Relaxed structures: R-3m Sr2NBr(10-14) on P63/mmc MoSe2(0001)

3 cells of Sr2NBr(10-14) on 11 of MoSe2(0001), with [20-2-1] along [5-4-10]; the film is strained by +4.4% and −1.0% in the plane and −0.5% along its normal. The learned potential PET-MAD placed the film on the substrate, for up to three pairs of terminations. DFT then relaxed up to 6 Å on each side of the interface, with the rest of the substrate held and the rest of the film rigid, and the same atoms of each slab alone.

The interface (21 Br, 44 Mo, 21 N, 88 Se and 42 Sr atoms), relaxed in r2SCAN+rVV10:
216
Lattice="-1.655 8.5995 0 -11.5849 -2.8665 0 0 0 57.6" pbc="T T F"
Se -9.925 -1.911 6.983
Se -11.58 0.955 6.983
Se -8.27 0.955 6.983
Se -4.96 0.955 6.983
Se -1.65 0.955 6.983
Se -9.925 3.822 6.983
Se -6.615 3.822 6.983
Se -3.305 3.822 6.983
Se -8.27 6.688 6.983
Se -4.96 6.688 6.983
Se -1.65 6.688 6.983
Mo -11.582 -0.956 8.638
Mo -8.272 -0.956 8.638
Mo -4.962 -0.956 8.638
Mo -9.927 1.91 8.638
Mo -6.617 1.91 8.638
Mo -3.307 1.91 8.638
Mo -11.582 4.777 8.638
Mo -8.272 4.777 8.638
Mo -4.962 4.777 8.638
Mo -1.652 4.777 8.638
Mo -3.307 7.643 8.638
Se -9.928 -1.912 10.287
Se -11.582 0.954 10.287
Se -8.273 0.954 10.287
Se -4.963 0.954 10.287
Se -1.653 0.954 10.287
Se -9.928 3.821 10.287
Se -6.617 3.821 10.287
Se -3.308 3.821 10.287
Se -8.273 6.687 10.287
Se -4.963 6.687 10.287
Se -1.653 6.687 10.287
Se -11.585 -0.955 13.572
Se -8.275 -0.956 13.572
Se -4.965 -0.955 13.572
Se -9.93 1.911 13.572
Se -6.62 1.911 13.572
Se -3.31 1.911 13.572
Se -11.585 4.777 13.572
Se -8.275 4.778 13.572
Se -4.965 4.777 13.572
Se -1.655 4.777 13.572
Se -3.31 7.644 13.572
Mo -9.93 -1.911 15.231
Mo -11.585 0.956 15.231
Mo -8.275 0.956 15.231
Mo -4.965 0.956 15.231
Mo -1.655 0.956 15.231
Mo -9.93 3.822 15.231
Mo -6.62 3.822 15.231
Mo -3.31 3.822 15.231
Mo -8.275 6.689 15.231
Mo -4.965 6.689 15.231
Mo -1.655 6.689 15.231
Se -11.585 -0.955 16.89
Se -8.275 -0.956 16.89
Se -4.965 -0.955 16.89
Se -9.93 1.911 16.89
Se -6.62 1.911 16.89
Se -3.31 1.911 16.89
Se -11.585 4.777 16.89
Se -8.275 4.778 16.89
Se -4.965 4.777 16.89
Se -1.655 4.777 16.89
Se -3.31 7.644 16.89
Se -9.93 -1.911 20.135
Se -11.585 0.956 20.135
Se -8.275 0.956 20.135
Se -4.965 0.956 20.135
Se -1.655 0.956 20.135
Se -9.93 3.822 20.135
Se -6.62 3.822 20.135
Se -3.31 3.822 20.135
Se -8.275 6.689 20.135
Se -4.965 6.689 20.135
Se -1.655 6.689 20.135
Mo -11.585 -0.955 21.794
Mo -8.275 -0.956 21.794
Mo -4.965 -0.955 21.794
Mo -9.93 1.911 21.794
Mo -6.62 1.911 21.794
Mo -3.31 1.911 21.794
Mo -11.585 4.777 21.794
Mo -8.275 4.778 21.794
Mo -4.965 4.777 21.794
Mo -1.655 4.777 21.794
Mo -3.31 7.644 21.794
Se -9.93 -1.911 23.453
Se -11.585 0.956 23.453
Se -8.275 0.956 23.453
Se -4.965 0.956 23.453
Se -1.655 0.956 23.453
Se -9.93 3.822 23.453
Se -6.62 3.822 23.453
Se -3.31 3.822 23.453
Se -8.275 6.689 23.453
Se -4.965 6.689 23.453
Se -1.655 6.689 23.453
Se -11.583 -0.958 26.697
Se -8.271 -0.96 26.695
Se -4.959 -0.955 26.702
Se -9.936 1.913 26.694
Se -6.624 1.908 26.692
Se -3.311 1.909 26.697
Se -11.6 4.772 26.693
Se -8.28 4.781 26.69
Se -4.965 4.783 26.698
Se -1.659 4.781 26.7
Se -3.317 7.64 26.704
Mo -9.925 -1.923 28.35
Mo -8.281 0.954 28.35
Mo -9.942 3.83 28.348
Mo -6.628 3.822 28.341
Mo -3.311 3.82 28.347
Mo -11.589 0.957 28.351
Mo -4.97 0.957 28.357
Mo -1.656 0.951 28.355
Mo -8.267 6.688 28.356
Mo -4.969 6.691 28.369
Mo -1.668 6.691 28.364
Se -11.571 -0.964 29.996
Se -8.268 -0.964 30.004
Se -4.965 -0.951 30.034
Se -9.934 1.924 29.999
Se -6.639 1.913 30
Se -3.312 1.908 30.005
Se -11.592 4.774 30.032
Se -8.287 4.781 30.01
Se -4.979 4.772 30.013
Se -1.66 4.783 30.024
Se -3.311 7.648 30.042
Sr -11.393 2.795 32.961
Sr -7.516 3.724 32.984
Sr -3.651 4.692 32.991
Br -9.03 0.541 33.209
Br -5.153 1.478 33.212
Br -1.334 2.448 33.211
Sr -10.46 -2.511 33.395
Sr -6.594 -1.569 33.38
Sr -2.736 -0.607 33.408
N -9.809 4.804 33.409
N -5.952 5.752 33.414
N -2.089 6.725 33.416
Sr -9.836 4.999 35.862
Sr -5.979 5.952 35.867
Sr -2.11 6.913 35.868
N -10.49 -2.362 36.047
N -6.628 -1.411 36.049
Br -11.31 1.927 36.04
N -2.766 -0.456 36.054
Br -7.446 2.88 36.052
Br -3.588 3.839 36.054
Sr -8.925 -0.196 36.27
Sr -5.066 0.757 36.273
Sr -1.204 1.717 36.274
Sr -10.509 -2.29 38.661
Sr -6.647 -1.335 38.661
Sr -2.785 -0.379 38.661
N -8.929 -0.099 38.913
N -5.067 0.856 38.913
N -1.206 1.812 38.913
Br -9.756 4.201 38.914
Br -5.895 5.157 38.914
Br -2.033 6.112 38.914
Sr -11.21 1.136 39.166
Sr -7.348 2.091 39.166
Sr -3.486 3.047 39.166
Sr -8.924 -0.013 41.53
Sr -5.062 0.942 41.53
Sr -1.201 1.898 41.53
N -11.206 1.222 41.783
N -7.345 2.178 41.783
N -3.483 3.133 41.783
Br -12.034 5.522 41.784
Br -8.172 6.478 41.784
Br -4.31 7.434 41.784
Sr -9.625 3.413 42.036
Sr -5.763 4.368 42.036
Sr -1.902 5.324 42.036
Sr -11.201 1.308 44.4
Sr -7.34 2.264 44.4
Sr -3.478 3.219 44.4
Br -8.794 -0.8 44.654
Br -4.932 0.155 44.654
Br -1.071 1.111 44.654
N -9.622 3.499 44.653
N -5.76 4.455 44.653
N -1.898 5.41 44.653
Sr -11.902 4.734 44.906
Sr -8.04 5.69 44.906
Sr -4.179 6.645 44.906
Sr -9.628 3.602 47.312
Sr -5.766 4.558 47.312
Sr -1.905 5.513 47.312
Br -11.091 0.566 47.526
Br -7.23 1.521 47.526
Br -3.368 2.477 47.526
N -11.921 4.809 47.522
N -8.059 5.764 47.522
N -4.198 6.72 47.522
Sr -8.709 -1.588 47.696
Sr -4.848 -0.632 47.696
Sr -0.986 0.323 47.696
Sr -11.956 4.983 50.126
Sr -8.094 5.939 50.126
Sr -4.232 6.894 50.126
N -8.716 -1.355 50.156
N -4.854 -0.399 50.156
N -0.993 0.556 50.156
Sr -11.003 -0.336 50.545
Sr -7.141 0.619 50.545
Sr -3.28 1.575 50.545
Br -9.513 2.907 50.569
Br -5.652 3.862 50.569
Br -1.79 4.818 50.569

The strained slab of R-3m Sr2NBr(10-14) alone (21 Br, 21 N and 42 Sr atoms), relaxed in r2SCAN+rVV10:
84
Lattice="-1.655 8.5995 0 -11.5849 -2.8665 0 0 0 30.72" pbc="T T F"
Br -9.046 0.514 6.564
Br -5.185 1.469 6.564
Br -1.323 2.425 6.563
Sr -11.402 2.796 6.63
Sr -7.54 3.751 6.631
Sr -3.678 4.706 6.631
Sr -10.461 -2.53 7.035
Sr -6.599 -1.575 7.035
Sr -2.738 -0.62 7.035
N -9.826 4.784 7.013
N -5.965 5.739 7.014
N -2.103 6.695 7.013
Sr -9.841 5.003 9.464
Sr -5.98 5.959 9.464
Sr -2.119 6.914 9.464
N -10.495 -2.345 9.625
N -6.633 -1.39 9.625
N -2.772 -0.435 9.625
Br -11.319 1.899 9.616
Br -7.457 2.854 9.616
Br -3.596 3.81 9.616
Sr -8.928 -0.186 9.841
Sr -5.066 0.769 9.841
Sr -1.205 1.725 9.841
Sr -10.511 -2.278 12.239
Sr -6.649 -1.323 12.239
Sr -2.788 -0.367 12.239
N -8.931 -0.087 12.492
N -5.07 0.868 12.492
N -1.208 1.824 12.492
Br -9.759 4.213 12.493
Br -5.897 5.168 12.493
Br -2.035 6.124 12.493
Sr -11.212 1.148 12.744
Sr -7.35 2.103 12.744
Sr -3.489 3.059 12.744
Sr -8.926 -0.001 15.109
Sr -5.065 0.954 15.109
Sr -1.203 1.91 15.109
N -11.208 1.234 15.362
N -7.347 2.19 15.362
N -3.485 3.145 15.362
Br -12.036 5.534 15.363
Br -8.174 6.49 15.363
Br -4.312 7.446 15.363
Sr -9.627 3.425 15.614
Sr -5.766 4.38 15.614
Sr -1.904 5.336 15.614
Sr -11.204 1.32 17.979
Sr -7.342 2.276 17.979
Sr -3.48 3.231 17.979
Br -8.796 -0.788 18.233
Br -4.935 0.167 18.233
Br -1.073 1.123 18.233
N -9.624 3.511 18.232
N -5.762 4.466 18.232
N -1.901 5.422 18.232
Sr -11.904 4.746 18.484
Sr -8.043 5.702 18.484
Sr -4.181 6.657 18.484
Sr -9.63 3.614 20.891
Sr -5.769 4.569 20.891
Sr -1.907 5.525 20.891
Br -11.094 0.578 21.105
Br -7.232 1.533 21.105
Br -3.371 2.489 21.105
N -11.923 4.821 21.1
N -8.062 5.776 21.1
N -4.2 6.732 21.1
Sr -8.712 -1.576 21.275
Sr -4.85 -0.621 21.275
Sr -0.988 0.335 21.275
N -8.718 -1.343 23.735
N -4.857 -0.388 23.735
N -0.995 0.568 23.735
Sr -11.958 4.995 23.705
Sr -8.096 5.951 23.705
Sr -4.235 6.906 23.705
Sr -11.005 -0.324 24.124
Sr -7.144 0.631 24.124
Sr -3.282 1.587 24.124
Br -9.515 2.919 24.147
Br -5.654 3.874 24.147
Br -1.792 4.83 24.147
